Relaxed crystal structures

MoSi2O7 (C2), relaxed in r2SCAN:
{"group": "C2", "cell": {"a": 8.736, "b": 4.908, "c": 7.963, "beta": 113.26}, "sites": [["Si", "4c", -0.1432, 0, 0.0721], ["Mo", "2b", 0, 0.28, 0.5], ["O", "2a", 0, 0.0668, 0], ["O", "4c", -0.194, -0.3178, 0.0408], ["O", "4c", -0.0768, 0.0686, 0.2878], ["O", "4c", -0.1539, 0.4885, 0.4991]]}

MoB2O6 (P1), relaxed in r2SCAN:
{"group": "P1", "cell": {"a": 3.852, "b": 4.318, "c": 7.487, "alpha": 106.48, "beta": 74.9, "gamma": 90.43}, "sites": [["Mo", "1a", 0.087, 0.414, 0.5], ["B", "1a", 0.0094, 0.2129, 0.089], ["B", "1a", 0.9264, 0.6337, 0.9312], ["O", "1a", 0.9434, 0.9571, 0.9496], ["O", "1a", -0.037, 0.5204, 0.0784], ["O", "1a", 0.1336, 0.178, 0.2379], ["O", "1a", 0.8713, 0.4375, 0.7638], ["O", "1a", 0.5329, 0.3465, 0.5002], ["O", "1a", 0.0644, 0.8036, 0.4993]]}

ScNbMoO7 (Cm), relaxed in r2SCAN:
{"group": "Im", "cell": {"a": 4.016, "b": 3.81, "c": 17.825, "beta": 89.5}, "sites": [["Mo", "2a", 0.05, 0, -0.007], ["Sc", "2a", 0.4221, 0, 0.6386], ["Nb", "2a", -0.0597, 0, 0.7767], ["O", "2a", -0.0339, 0, -0.1043], ["O", "2a", 0.4748, 0, -0.006], ["O", "2a", 0.482, 0, 0.5105], ["O", "2a", -0.0588, 0, 0.1014], ["O", "2a", -0.0775, 0, 0.6686], ["O", "2a", 0.4124, 0, 0.7599], ["O", "2a", 0.3947, 0, 0.2927]]}

MoB2O6 (C2), relaxed in r2SCAN:
{"group": "C2", "cell": {"a": 8.99, "b": 4.366, "c": 5.752, "beta": 99.52}, "sites": [["Mo", "2b", 0, 0.319, 0.5], ["B", "4c", 0.3037, 0.1679, 0.0831], ["O", "4c", 0.2902, 0.4803, 0.0645], ["O", "4c", 0.4225, 0.0618, 0.2425], ["O", "4c", 0.6328, 0.5917, 0.4126]]}

Nb2Mo2O11 (Cm), relaxed in r2SCAN:
{"group": "Cm", "cell": {"a": 3.873, "b": 27.64, "c": 3.953, "beta": 89.71}, "sites": [["Mo", "4b", 0.035, 0.0666, 0.07], ["Nb", "4b", -0.0575, 0.2016, 0.0397], ["O", "2a", -0.041, 0, -0.0089], ["O", "4b", 0.4792, 0.067, 0.0144], ["O", "4b", -0.0068, 0.0664, 0.5036], ["O", "4b", -0.0439, 0.1333, -0.0099], ["O", "4b", -0.0603, 0.2023, 0.4927], ["O", "4b", 0.4427, 0.2197, -0.0045]]}
